Relaxed structures: P63/mmc Hf(10-11) on Fm-3m TiN(100)

4 cells of Hf(10-11) on 8 of TiN(100), with [11-2-3] along [011]; the film is strained by +1.5% and −3.2% in the plane and +0.6% along its normal. The learned potential PET-MAD placed the film on the substrate, for up to three pairs of terminations. DFT then relaxed up to 6 Å on each side of the interface, with the rest of the substrate held and the rest of the film rigid, and the same atoms of each slab alone.

The interface (Hf40N48Ti48), relaxed in r2SCAN+rVV10:
136
Lattice="-5.9858 0 0 -2.9929 -11.9716 0 0 0 35.84" pbc="T T F"
N -5.984 -8.979 6.561
N -2.991 -8.979 6.561
N -5.984 -5.986 6.561
N -2.991 -5.986 6.561
N -5.984 -2.993 6.561
N -2.991 -2.993 6.561
N -5.984 0 6.561
N -2.991 0 6.561
Ti -7.482 -10.478 6.744
Ti -4.489 -10.478 6.744
Ti -7.482 -7.485 6.744
Ti -4.489 -7.485 6.744
Ti -4.489 -4.492 6.744
Ti -1.496 -4.492 6.744
Ti -4.489 -1.499 6.744
Ti -1.496 -1.499 6.744
N -7.482 -10.477 8.724
N -4.49 -10.477 8.724
Ti -5.988 -8.981 8.745
Ti -2.995 -8.981 8.745
N -7.482 -7.484 8.724
N -4.49 -7.484 8.724
Ti -5.988 -5.988 8.745
Ti -2.995 -5.988 8.745
N -4.49 -4.491 8.724
N -1.497 -4.491 8.724
Ti -5.988 -2.995 8.745
Ti -2.995 -2.995 8.745
N -4.49 -1.498 8.724
N -1.497 -1.498 8.724
Ti -2.995 -0.002 8.745
Ti -0.002 -0.002 8.745
Ti -7.485 -10.475 10.825
Ti -4.492 -10.475 10.825
Ti -7.485 -7.482 10.825
Ti -4.492 -7.482 10.825
Ti -4.492 -4.49 10.825
Ti -1.499 -4.49 10.825
Ti -4.492 -1.497 10.825
Ti -1.499 -1.497 10.825
N -5.986 -8.98 10.854
N -2.993 -8.98 10.854
N -5.986 -5.987 10.854
N -2.993 -5.987 10.854
N -5.986 -2.994 10.854
N -2.993 -2.994 10.854
N -2.993 -0.001 10.854
N -0.001 -0.001 10.854
N -7.49 -10.477 12.941
N -4.496 -10.476 12.938
N -7.483 -7.484 12.938
N -4.489 -7.483 12.939
N -4.488 -4.49 12.942
N -1.493 -4.49 12.941
N -4.497 -1.498 12.941
N -1.503 -1.497 12.942
Ti -5.99 -8.982 12.961
Ti -2.995 -8.979 12.956
Ti -5.98 -5.987 12.96
Ti -2.988 -5.984 12.963
Ti -5.985 -2.993 12.961
Ti -2.996 -2.994 12.961
Ti -3.008 -0.004 12.962
Ti -0.01 -0.001 12.963
N -5.993 -8.981 15.043
N -3 -8.981 15.043
Ti -7.503 -10.474 15.088
Ti -4.515 -10.485 15.082
Ti -7.47 -7.476 15.08
Ti -4.482 -7.487 15.08
N -5.973 -5.983 15.053
N -2.979 -5.986 15.051
Ti -4.479 -4.49 15.081
Ti -1.487 -4.484 15.083
N -5.989 -2.993 15.059
N -2.994 -2.994 15.055
Ti -4.504 -1.497 15.082
Ti -1.513 -1.502 15.085
N -3.014 -0.005 15.052
N -0.023 -0.003 15.057
Ti -6.006 -8.98 17.081
Ti -3.003 -8.981 17.081
Ti -5.918 -5.988 17.086
Ti -2.939 -5.969 17.083
Ti -5.968 -3.001 17.097
Ti -3.004 -2.986 17.096
Ti -3.078 -0.008 17.088
Ti -0.061 -0.012 17.09
N -7.556 -10.474 17.224
N -4.558 -10.49 17.183
N -7.44 -7.473 17.187
N -4.441 -7.488 17.197
N -4.449 -4.49 17.233
N -1.458 -4.487 17.194
N -4.53 -1.495 17.24
N -1.532 -1.503 17.197
Hf -4.836 -10.537 19.348
Hf -7.841 -10.383 19.438
Hf -4.226 -7.555 19.366
Hf -7.245 -7.441 19.371
Hf -1.337 -4.485 19.379
Hf -1.622 -1.55 19.381
Hf -4.313 -4.507 19.468
Hf -4.605 -1.444 19.49
Hf -5.418 -6.251 21.8
Hf -5.927 -3.255 21.77
Hf -0.487 -0.248 21.787
Hf -4.377 -9.279 21.939
Hf -2.401 -5.631 22.037
Hf -6.497 -11.58 22.052
Hf -2.951 -2.6 22.07
Hf -7.374 -8.612 22.161
Hf -2.758 -10.505 24.208
Hf -3.507 -7.512 24.208
Hf -4.255 -4.519 24.208
Hf -5.003 -1.526 24.208
Hf -5.753 -9.697 24.558
Hf -6.501 -6.705 24.558
Hf -1.263 -3.712 24.558
Hf -2.011 -0.719 24.558
Hf -7.07 -11.657 26.645
Hf -7.818 -8.664 26.645
Hf -2.58 -5.671 26.645
Hf -3.329 -2.678 26.645
Hf -4.079 -10.839 27.063
Hf -4.827 -7.846 27.063
Hf -5.575 -4.854 27.063
Hf -6.324 -1.861 27.063
Hf -6.211 -9.841 29.027
Hf -6.959 -6.848 29.027
Hf -1.721 -3.855 29.027
Hf -2.469 -0.862 29.027
Hf -3.159 -9.005 29.322
Hf -3.908 -6.012 29.322
Hf -4.656 -3.019 29.322
Hf -5.404 -0.026 29.322

The strained slab of P63/mmc Hf(10-11) alone (Hf40), relaxed in r2SCAN+rVV10:
40
Lattice="-5.9858 0 0 -2.9929 -11.9716 0 0 0 23.04" pbc="T T F"
Hf -5.396 -11.223 6.569
Hf -6.144 -8.23 6.569
Hf -6.892 -5.237 6.569
Hf -1.655 -2.245 6.569
Hf -8.335 -10.385 6.913
Hf -3.097 -7.392 6.914
Hf -3.845 -4.4 6.914
Hf -4.593 -1.407 6.913
Hf -4.512 -9.397 8.886
Hf -5.26 -6.404 8.886
Hf -6.008 -3.411 8.886
Hf -0.771 -0.418 8.886
Hf -6.75 -11.57 9.246
Hf -7.498 -8.577 9.246
Hf -2.26 -5.584 9.246
Hf -3.009 -2.591 9.246
Hf -2.796 -10.531 11.346
Hf -3.544 -7.538 11.346
Hf -4.293 -4.545 11.346
Hf -5.041 -1.552 11.346
Hf -5.79 -9.723 11.696
Hf -6.539 -6.73 11.696
Hf -1.301 -3.737 11.696
Hf -2.049 -0.744 11.696
Hf -7.108 -11.682 13.783
Hf -7.856 -8.689 13.783
Hf -2.618 -5.696 13.783
Hf -3.367 -2.704 13.783
Hf -4.117 -10.865 14.201
Hf -4.865 -7.872 14.201
Hf -5.613 -4.879 14.201
Hf -6.361 -1.886 14.201
Hf -6.248 -9.866 16.165
Hf -6.997 -6.873 16.165
Hf -1.759 -3.88 16.165
Hf -2.507 -0.887 16.165
Hf -3.197 -9.03 16.46
Hf -3.946 -6.037 16.46
Hf -4.694 -3.045 16.46
Hf -5.442 -0.052 16.46
